Relaxed structures from a DFT study of Na on Ga's site at the threading screw (c-type) dislocation in GaN (P63mc)

They can include metastable forms and reference structures, such as a clean host or a free molecule. Learned potentials proposed many of the starting structures, and made any amorphous part.

The defect in the dipole's cell (Ga335N336Na), relaxed in r2SCAN:
672
Lattice="17.5781 -19.2567 2.5678 20.6375 19.2567 -2.5087 0 0 10.3674" pbc="T T T"
N 15.394 13.282 -1.378
N 16.974 10.525 -1.334
N 23.314 10.566 -1.307
N 24.893 13.334 -1.293
N 20.142 10.55 -1.242
N 18.547 13.311 -1.179
N 21.719 13.326 -1.156
N 23.285 16.097 -0.985
Ga 13.754 8.691 -0.914
Ga 26.525 8.738 -0.898
N 20.108 16.086 -0.934
Ga 15.353 11.439 -0.79
Ga 15.351 5.944 -0.661
Ga 24.927 6 -0.694
Ga 16.948 8.696 -0.682
Ga 23.332 8.733 -0.675
Ga 24.925 11.483 -0.736
Ga 20.14 8.716 -0.601
Ga 18.538 11.458 -0.613
Ga 21.731 11.473 -0.597
Ga 16.936 14.206 -0.557
Ga 18.551 5.958 -0.515
Ga 21.743 5.976 -0.524
Ga 20.124 14.215 -0.451
Ga 23.317 14.226 -0.507
Ga 23.345 3.239 -0.367
Ga 16.964 3.209 -0.334
Ga 20.16 3.22 -0.291
N 4.243 3.238 -0.245
Ga 18.509 16.958 -0.222
Ga 21.695 16.967 -0.215
Ga 12.201 0.462 0.016
Ga 15.394 0.467 -0.014
Ga 18.586 0.468 -0.006
Ga 21.774 0.479 -0.007
N 32.832 3.263 0.019
N 7.493 3.226 0.061
N 9.263 0.388 0.234
Ga 2.625 2.287 0.239
Ga 23.403 -2.269 0.372
Ga 5.823 2.285 0.357
Ga 34.451 2.27 0.402
N 28.296 -3.175 0.512
Ga 13.83 -2.28 0.477
N 9.053 5.944 0.504
N 31.238 5.987 0.47
Ga 26.615 -2.274 0.629
N 29.608 3.244 0.623
Ga 31.288 2.265 0.657
N 10.622 8.696 0.699
N 29.658 8.742 0.727
Ga 24.988 -5.021 0.786
N 8.947 -3.139 0.773
N 10.741 3.209 0.807
N 7.429 -5.917 0.915
Ga 12.246 -5.017 0.904
Ga 10.635 -2.239 0.934
Ga 9.05 2.384 0.873
Ga 7.392 5.028 0.875
Ga 32.881 5.038 0.854
N 28.071 5.976 0.914
N 12.226 5.939 0.972
N 13.797 8.69 1.042
Ga 10.653 -7.761 1.136
Ga 26.569 -7.794 1.087
N 26.488 8.738 1.057
Ga 28.161 -5.02 1.196
N 31.392 -3.195 1.168
Ga 8.987 7.773 1.153
N 15.395 11.433 1.162
N 24.899 11.501 1.219
N 5.809 -3.158 1.316
N 26.537 3.156 1.305
Ga 29.724 5.04 1.303
N 15.379 5.915 1.296
N 24.918 5.951 1.26
N 16.971 8.682 1.272
N 23.32 8.721 1.279
N 18.555 11.465 1.341
Ga 9.062 -4.977 1.359
N 13.807 3.134 1.434
Ga 10.585 5.02 1.391
N 18.562 5.928 1.44
N 21.743 5.944 1.43
N 20.144 8.705 1.353
N 21.726 11.482 1.357
N 16.974 14.228 1.398
N 23.304 14.256 1.448
Ga 7.478 -7.762 1.492
Ga 29.743 -7.802 1.453
N 34.518 -3.176 1.538
Ga 12.167 7.78 1.539
Ga 28.119 7.814 1.534
N 20.134 14.239 1.503
N 28.377 0.319 1.563
N 16.983 3.162 1.623
N 23.356 3.176 1.589
Ga 31.344 -5.064 1.693
Ga 29.767 -2.338 1.688
N 7.16 -0.366 1.665
N 20.17 3.174 1.665
Ga 13.761 10.529 1.654
Ga 26.523 10.573 1.709
N 18.538 16.997 1.733
N 21.704 17.004 1.74
Ga 5.873 -5.025 1.783
N 4.157 -0.387 1.811
Ga 28.199 2.304 1.829
Ga 26.55 5.056 1.794
Ga 15.352 7.777 1.84
Ga 24.938 7.812 1.835
Ga 7.392 -2.248 1.889
N 1.012 -0.407 1.865
N 32.883 -0.387 1.913
N 36.055 -0.41 1.944
N 15.422 0.394 1.942
N 18.602 0.416 1.95
N 21.795 0.42 1.949
N 25.01 0.397 1.901
Ga 13.757 5.024 1.866
Ga 16.955 10.522 1.897
Ga 23.335 10.562 1.922
Ga 15.373 13.248 1.857
Ga 24.925 13.324 1.935
N 29.601 -0.349 2.02
N 12.255 0.29 1.971
Ga 18.551 7.787 1.994
Ga 21.744 7.804 1.992
Ga 20.141 10.547 1.988
Ga 12.233 2.219 2.05
Ga 16.958 5.038 2.091
Ga 23.351 5.056 2.065
Ga 18.539 13.29 2.052
Ga 21.729 13.305 2.073
Ga 4.242 -2.276 2.191
Ga 32.912 -2.298 2.177
Ga 24.964 2.303 2.245
N 2.613 2.352 2.195
Ga 20.156 5.048 2.151
Ga 23.313 16.061 2.242
N 15.394 -16.025 2.32
N 18.603 -16.024 2.259
N 17.023 -2.336 2.271
N 20.217 -2.328 2.251
N 23.422 -2.33 2.329
Ga 8.804 0.345 2.31
Ga 15.388 2.287 2.311
N 5.801 2.38 2.307
Ga 20.117 16.046 2.295
N 13.841 -2.359 2.429
Ga 18.575 2.298 2.385
Ga 21.768 2.305 2.376
N 34.433 2.336 2.367
N 17 -13.287 2.507
N 20.209 -13.286 2.514
N 18.618 -5.07 2.479
N 21.816 -5.066 2.529
N 18.608 -10.548 2.607
N 17.013 -7.81 2.627
N 20.214 -7.808 2.615
N 15.423 -5.077 2.58
N 26.657 -2.358 2.597
Ga 2.591 0.462 2.597
Ga 5.711 0.475 2.587
N 13.797 -13.273 2.656
N 23.423 -13.294 2.694
N 15.406 -10.545 2.683
N 21.815 -10.549 2.686
N 25.014 -5.058 2.74
Ga 13.851 -0.457 2.748
Ga 17.014 -0.453 2.691
Ga 26.567 -0.458 2.736
Ga 20.195 -0.447 2.688
Ga 23.384 -0.44 2.704
Ga 34.47 0.435 2.724
Ga 31.365 0.521 2.696
Ga 37.642 0.452 2.682
N 31.222 2.406 2.654
Ga 17.007 -16.974 2.814
N 13.815 -7.809 2.792
N 23.415 -7.806 2.756
N 8.964 2.271 2.829
N 7.421 5.058 2.829
N 32.845 5.076 2.812
N 25.016 -10.558 2.919
N 12.204 -10.526 2.906
N 12.234 -5.085 2.856
N 10.68 -2.418 2.894
N 26.604 -7.809 3.042
Ga 18.621 -3.201 2.97
Ga 21.807 -3.194 3.005
Ga 4.196 3.21 2.981
Ga 15.414 -14.225 3.131
Ga 18.603 -14.223 3.065
N 10.611 -7.763 3.094
Ga 15.448 -3.207 3.061
Ga 10.718 -0.532 3.104
N 9.033 7.762 3.111
Ga 21.79 -14.223 3.151
Ga 17.015 -11.471 3.238
Ga 20.2 -11.468 3.242
Ga 17.03 -5.959 3.2
Ga 20.211 -5.954 3.178
N 28.206 -5.077 3.155
Ga 25.001 -3.18 3.185
Ga 32.864 3.194 3.242
Ga 15.432 -8.715 3.34
Ga 18.614 -8.713 3.255
Ga 21.797 -8.711 3.323
Ga 23.393 -5.949 3.31
N 9.009 -4.985 3.32
Ga 7.375 3.177 3.274
N 29.639 5.031 3.265
Ga 13.831 -11.461 3.387
Ga 23.383 -11.473 3.405
N 29.789 -7.808 3.411
N 7.433 -7.747 3.45
Ga 13.855 -5.968 3.38
Ga 12.304 -3.236 3.36
N 10.629 4.968 3.353
Ga 24.975 -8.72 3.542
N 12.208 7.748 3.497
N 28.071 7.799 3.49
Ga 12.241 -8.695 3.566
Ga 26.56 -5.965 3.614
N 31.421 -5.099 3.645
N 29.929 -2.507 3.573
N 13.794 10.524 3.609
Ga 10.655 -11.452 3.676
Ga 10.655 -5.926 3.722
N 5.841 -4.975 3.741
N 26.472 5.035 3.746
Ga 8.98 5.92 3.728
Ga 31.294 5.952 3.694
N 26.488 10.569 3.665
Ga 28.186 -3.27 3.768
N 7.425 -2.168 3.847
N 27.981 2.227 3.756
N 13.801 4.983 3.823
N 15.382 7.76 3.795
N 24.901 7.803 3.789
N 16.969 10.533 3.85
N 15.375 13.301 3.806
Ga 9.064 -8.685 3.895
Ga 28.154 -8.722 3.876
Ga 29.671 3.199 3.868
N 18.559 7.777 3.946
N 21.73 7.794 3.946
Ga 10.575 8.693 3.927
N 20.139 10.554 3.942
N 23.313 10.565 3.877
N 24.892 13.333 3.891
Ga 9.077 -3.16 3.978
N 12.245 2.177 3.995
Ga 10.567 3.135 3.999
N 16.974 5.01 4.045
N 23.314 5.037 4.017
Ga 29.705 8.727 3.954
N 18.538 13.319 4.007
N 21.715 13.328 4.028
Ga 29.758 -5.98 4.052
Ga 7.476 -5.923 4.143
N 32.984 -2.26 4.125
N 4.247 -2.23 4.147
N 20.148 5.025 4.104
Ga 28.117 5.973 4.14
Ga 29.744 -0.718 4.192
N 24.882 2.273 4.195
Ga 12.158 5.928 4.199
N 23.282 16.098 4.199
N 15.389 2.246 4.265
N 18.567 2.264 4.34
N 21.737 2.273 4.329
Ga 13.754 8.695 4.27
Ga 26.525 8.733 4.286
N 20.1 16.091 4.251
Ga 31.418 -3.327 4.442
Ga 15.348 11.453 4.392
Ga 24.924 11.481 4.448
Ga 5.89 -3.171 4.54
N 5.841 0.534 4.52
Ga 26.517 3.245 4.525
Ga 15.35 5.947 4.522
Ga 24.929 5.987 4.487
Ga 16.946 8.701 4.501
Ga 23.333 8.73 4.508
N 16.983 -0.49 4.646
N 20.163 -0.484 4.642
N 2.632 0.501 4.55
N 37.654 0.491 4.638
Ga 20.139 8.719 4.582
Ga 18.534 11.464 4.571
Ga 21.729 11.474 4.587
Ga 16.922 14.22 4.627
N 13.78 -0.506 4.704
N 23.314 -0.484 4.655
N 26.388 -0.49 4.681
N 31.287 0.41 4.669
N 34.466 0.477 4.682
Ga 13.748 3.198 4.656
Ga 18.548 5.962 4.668
Ga 21.74 5.978 4.659
Ga 20.118 14.219 4.733
Ga 23.315 14.226 4.677
N 16.997 -16.918 4.772
Ga 34.514 -3.223 4.773
Ga 16.96 3.211 4.849
Ga 23.335 3.242 4.814
N 18.602 -3.227 4.925
Ga 7.501 -0.401 4.903
Ga 27.994 0.495 4.905
N 4.242 3.237 4.938
Ga 20.152 3.224 4.892
N 18.6 -14.176 5.02
N 15.396 -3.229 5.018
N 21.804 -3.227 4.96
Ga 4.247 -0.447 5.044
Ga 18.495 16.965 4.965
Ga 21.689 16.969 4.969
N 15.399 -14.182 5.087
N 21.798 -14.169 5.105
N 20.213 -5.966 5.132
N 25.005 -3.23 5.14
Ga 1.041 -0.459 5.094
Ga 32.862 -0.502 5.149
N 10.464 -0.404 5.086
Ga 24.873 0.513 5.147
N 17.004 -11.443 5.192
N 20.206 -11.441 5.195
N 18.609 -8.705 5.209
N 17.007 -5.966 5.154
Ga 36.065 -0.474 5.176
Ga 12.199 0.462 5.2
Ga 15.389 0.467 5.17
Ga 18.573 0.47 5.178
Ga 21.741 0.481 5.178
N 7.492 3.226 5.245
N 32.792 3.201 5.205
N 13.803 -11.441 5.343
N 15.405 -8.703 5.294
N 21.814 -8.709 5.277
N 13.797 -5.958 5.336
N 23.417 -5.971 5.266
N 12.168 -3.201 5.324
N 23.409 -11.454 5.359
N 9.261 0.387 5.418
Ga 2.623 2.287 5.423
Ga 15.406 -16.062 5.544
Ga 18.593 -16.052 5.487
N 12.2 -8.695 5.523
N 25.014 -8.726 5.498
Ga 17.01 -2.283 5.5
Ga 20.196 -2.281 5.479
Ga 5.822 2.285 5.541
N 10.608 -11.455 5.632
N 26.616 -5.969 5.571
Ga 23.378 -2.271 5.553
Ga 34.447 2.258 5.59
Ga 17.007 -13.304 5.736
Ga 20.19 -13.299 5.743
N 10.591 -5.928 5.682
Ga 18.612 -5.036 5.709
N 28.226 -3.188 5.697
Ga 13.827 -2.281 5.661
N 9.052 5.943 5.688
N 31.233 5.974 5.651
Ga 18.605 -10.546 5.837
N 28.2 -8.733 5.833
Ga 20.204 -7.791 5.845
Ga 15.428 -5.036 5.81
Ga 21.797 -5.034 5.758
Ga 26.548 -2.269 5.801
N 29.592 3.21 5.813
Ga 13.829 -13.301 5.885
Ga 23.374 -13.307 5.92
Ga 15.423 -10.546 5.914
Ga 21.791 -10.548 5.915
N 9.02 -8.692 5.852
Ga 17.019 -7.791 5.858
Ga 31.259 2.196 5.878
N 10.62 8.694 5.883
N 29.658 8.738 5.911
Ga 13.834 -7.787 6.022
Ga 23.389 -7.794 5.985
N 29.792 -5.956 6.006
Ga 24.977 -5.031 5.969
N 8.946 -3.14 5.957
N 10.74 3.209 5.991
Ga 32.866 5.01 6.037
Ga 24.978 -10.562 6.147
Ga 12.24 -10.539 6.134
N 7.428 -5.919 6.099
Ga 12.244 -5.018 6.088
Ga 10.633 -2.24 6.119
Ga 9.049 2.383 6.056
Ga 7.392 5.027 6.059
N 28.069 5.973 6.094
N 12.225 5.938 6.155
N 13.796 8.689 6.226
N 26.488 8.738 6.241
Ga 10.651 -7.764 6.32
Ga 26.566 -7.795 6.269
N 31.386 -3.159 6.346
Ga 8.986 7.771 6.336
N 15.399 11.426 6.345
Ga 28.147 -5.014 6.393
N 24.906 5.964 6.442
N 24.899 11.501 6.403
Ga 9.061 -4.979 6.543
N 5.807 -3.159 6.5
N 26.494 3.192 6.486
Ga 29.722 5.032 6.478
N 15.378 5.915 6.48
N 16.971 8.68 6.455
N 20.142 8.708 6.536
N 23.316 8.726 6.462
N 18.554 11.468 6.525
N 21.725 11.484 6.54
Ga 29.743 -7.793 6.639
N 13.806 3.134 6.618
Ga 10.584 5.019 6.575
N 18.56 5.929 6.623
N 21.737 5.949 6.614
N 16.971 14.236 6.581
N 23.304 14.256 6.632
Ga 7.477 -7.764 6.676
N 34.496 -3.154 6.732
Ga 12.166 7.78 6.722
Ga 28.119 7.812 6.715
N 20.133 14.242 6.687
Ga 29.728 -2.175 6.804
N 7.158 -0.367 6.849
N 16.98 3.162 6.807
N 20.163 3.177 6.849
N 23.341 3.187 6.773
Ga 13.76 10.529 6.835
Ga 31.323 -5.019 6.896
N 28.167 0.4 6.885
Ga 28.143 2.332 6.946
Ga 26.523 10.573 6.892
N 18.529 17 6.918
N 21.701 17.004 6.924
Ga 5.872 -5.026 6.966
N 1.002 -0.405 7.05
N 4.153 -0.387 6.995
Ga 13.756 5.024 7.049
Ga 26.535 5.071 6.966
Ga 15.352 7.777 7.023
Ga 24.933 7.819 7.017
Ga 15.379 13.241 7.036
Ga 7.391 -2.249 7.073
N 36.024 -0.401 7.133
N 32.764 -0.338 7.128
N 15.419 0.394 7.126
N 18.595 0.417 7.134
N 21.777 0.424 7.137
N 24.959 0.422 7.108
Ga 16.957 10.519 7.08
Ga 23.333 10.565 7.106
Ga 24.925 13.324 7.119
N 12.254 0.29 7.156
Ga 12.232 2.219 7.234
Ga 23.345 5.063 7.247
Ga 18.551 7.787 7.177
Ga 21.742 7.807 7.176
Ga 20.14 10.55 7.171
Ga 18.536 13.295 7.233
Ga 16.957 5.039 7.275
Ga 20.153 5.049 7.335
Ga 21.728 13.307 7.256
N 18.6 -16.025 7.443
Ga 4.239 -2.276 7.375
N 20.209 -2.327 7.435
Ga 32.869 -2.264 7.374
N 29.373 -0.282 7.375
Ga 24.949 2.321 7.428
N 2.611 2.352 7.379
Ga 23.312 16.062 7.425
N 15.385 -16.031 7.502
N 17.02 -2.336 7.455
N 23.405 -2.326 7.512
Ga 8.802 0.344 7.494
Ga 15.387 2.287 7.495
N 34.427 2.347 7.547
N 5.8 2.38 7.49
Ga 20.111 16.048 7.476
N 13.839 -2.36 7.613
Ga 18.572 2.299 7.569
Ga 21.761 2.308 7.558
N 16.995 -13.291 7.691
N 20.207 -13.288 7.698
N 18.614 -5.072 7.664
N 21.809 -5.066 7.713
N 13.784 -13.293 7.842
N 18.606 -10.55 7.791
N 17.011 -7.813 7.812
N 20.212 -7.81 7.799
N 15.421 -5.078 7.763
N 26.614 -2.334 7.772
Ga 2.585 0.462 7.78
Ga 5.708 0.474 7.771
N 31.202 2.408 7.849
N 23.421 -13.296 7.878
N 15.401 -10.552 7.868
N 21.813 -10.551 7.869
N 23.411 -7.807 7.941
N 25.001 -5.056 7.926
Ga 13.849 -0.458 7.932
Ga 17.011 -0.453 7.876
Ga 20.188 -0.447 7.873
Ga 23.371 -0.436 7.885
Ga 26.577 -0.423 7.851
Ga 34.406 0.444 7.902
Ga 37.624 0.454 7.866
Ga 17.003 -16.975 7.998
N 13.814 -7.811 7.975
N 12.233 -5.087 8.04
N 8.963 2.27 8.013
N 7.421 5.057 8.013
N 32.842 5.076 7.99
N 25.013 -10.563 8.103
N 12.201 -10.532 8.089
N 10.679 -2.419 8.079
Ga 31.121 0.499 8.066
Ga 18.601 -14.224 8.249
N 26.593 -7.82 8.225
Ga 15.446 -3.208 8.245
Ga 18.617 -3.202 8.154
Ga 21.801 -3.194 8.187
Ga 4.195 3.21 8.165
Ga 15.411 -14.231 8.317
Ga 21.788 -14.224 8.335
N 10.61 -7.765 8.277
N 28.169 -5.109 8.346
Ga 10.717 -0.532 8.288
N 9.032 7.761 8.294
Ga 17.013 -11.474 8.422
Ga 20.198 -11.469 8.426
Ga 18.612 -8.715 8.439
Ga 17.028 -5.961 8.383
Ga 20.207 -5.955 8.362
Ga 24.995 -3.172 8.361
Ga 32.858 3.188 8.426
N 29.645 5.069 8.436
Ga 15.429 -8.72 8.523
Ga 21.794 -8.712 8.507
Ga 23.385 -5.949 8.492
N 9.009 -4.986 8.504
Ga 12.303 -3.237 8.544
Ga 7.374 3.177 8.457
N 10.629 4.968 8.537
Ga 13.825 -11.472 8.571
Ga 23.381 -11.476 8.589
N 29.786 -7.812 8.594
N 7.433 -7.748 8.633
Ga 13.854 -5.97 8.563
N 29.901 -2.628 8.609
Ga 12.24 -8.699 8.75
Ga 24.969 -8.726 8.725
N 12.207 7.746 8.68
N 28.073 7.811 8.672
Ga 26.539 -5.978 8.799
N 31.432 -5.123 8.838
N 13.796 10.52 8.792
N 26.488 10.573 8.848
Ga 10.654 -11.459 8.858
Ga 10.655 -5.928 8.906
N 5.841 -4.976 8.925
Ga 28.206 -3.269 8.878
N 28.013 2.34 8.911
N 26.475 5.066 8.925
Ga 8.979 5.92 8.912
Ga 31.304 5.967 8.878
N 7.425 -2.169 9.031
Ga 29.716 3.255 9.035
N 13.802 4.982 9.007
N 15.383 7.758 8.979
N 24.9 7.81 8.973
Ga 9.065 -8.687 9.078
Ga 28.15 -8.723 9.057
N 18.562 7.773 9.13
N 21.732 7.793 9.13
Ga 10.575 8.691 9.11
Ga 29.708 8.733 9.138
Ga 29.75 -5.977 9.221
Ga 9.077 -3.16 9.162
N 12.247 2.176 9.179
Ga 10.567 3.135 9.183
N 16.976 5.008 9.229
N 23.32 5.036 9.202
Ga 7.476 -5.924 9.326
N 4.247 -2.231 9.331
N 32.948 -2.239 9.327
N 20.152 5.022 9.288
Ga 28.124 5.992 9.326
N 15.393 2.246 9.449
N 24.912 2.286 9.385
Ga 12.158 5.926 9.382
N 18.574 2.262 9.524
N 21.751 2.271 9.513
Ga 31.352 -3.316 9.57
Ga 5.89 -3.171 9.724
N 2.632 0.501 9.733
N 5.842 0.535 9.704
Ga 26.509 3.309 9.72
N 16.992 -0.489 9.831
N 20.187 -0.482 9.828
N 23.372 -0.479 9.843
N 26.571 -0.428 9.823
N 37.654 0.492 9.821
Ga 13.75 3.197 9.84
Ga 34.492 -3.211 9.947
Na 29.694 -0.949 9.939
N 13.784 -0.506 9.888
N 34.469 0.494 9.855
N 16.993 -16.916 9.955
N 31.281 0.581 9.992
Ga 27.944 0.812 10.031
N 18.611 -3.225 10.11
N 21.823 -3.22 10.146
Ga 7.502 -0.401 10.087
N 18.599 -14.176 10.203
N 15.4 -3.228 10.202
Ga 4.247 -0.447 10.227
N 15.399 -14.181 10.272
N 21.797 -14.169 10.288
N 17.01 -5.965 10.338
N 20.218 -5.963 10.317
N 25.052 -3.202 10.329
Ga 1.04 -0.458 10.276
Ga 36.058 -0.467 10.349
N 10.466 -0.403 10.269
Ga 32.832 -0.442 10.308
Ga 24.947 0.504 10.304
N 17.005 -11.442 10.376
N 20.207 -11.439 10.379
N 18.611 -8.703 10.392
N 23.409 -11.453 10.543
N 13.803 -11.44 10.525
N 15.406 -8.702 10.477
N 21.817 -8.705 10.461
N 13.8 -5.956 10.52
N 23.428 -5.961 10.45
N 12.171 -3.2 10.508
Ga 15.401 -16.062 10.73
Ga 18.59 -16.052 10.671
N 12.202 -8.691 10.706
N 25.016 -8.724 10.682
Ga 17.016 -2.283 10.684
Ga 20.208 -2.28 10.663
N 10.613 -11.445 10.814
N 26.622 -5.966 10.76
Ga 17.006 -13.304 10.92
Ga 20.19 -13.298 10.927
N 10.592 -5.926 10.865
Ga 18.616 -5.034 10.893
Ga 21.804 -5.03 10.942
Ga 18.606 -10.545 11.021
N 9.022 -8.687 11.034
N 28.199 -8.736 11.016
Ga 17.02 -7.79 11.042
Ga 20.206 -7.789 11.029
Ga 15.43 -5.034 10.994
Ga 13.827 -13.302 11.066
Ga 23.374 -13.306 11.104
Ga 15.423 -10.545 11.097
Ga 21.792 -10.546 11.098
Ga 13.836 -7.784 11.206
Ga 23.393 -7.789 11.169
N 29.798 -5.969 11.184
Ga 24.978 -10.561 11.331
Ga 12.244 -10.533 11.317
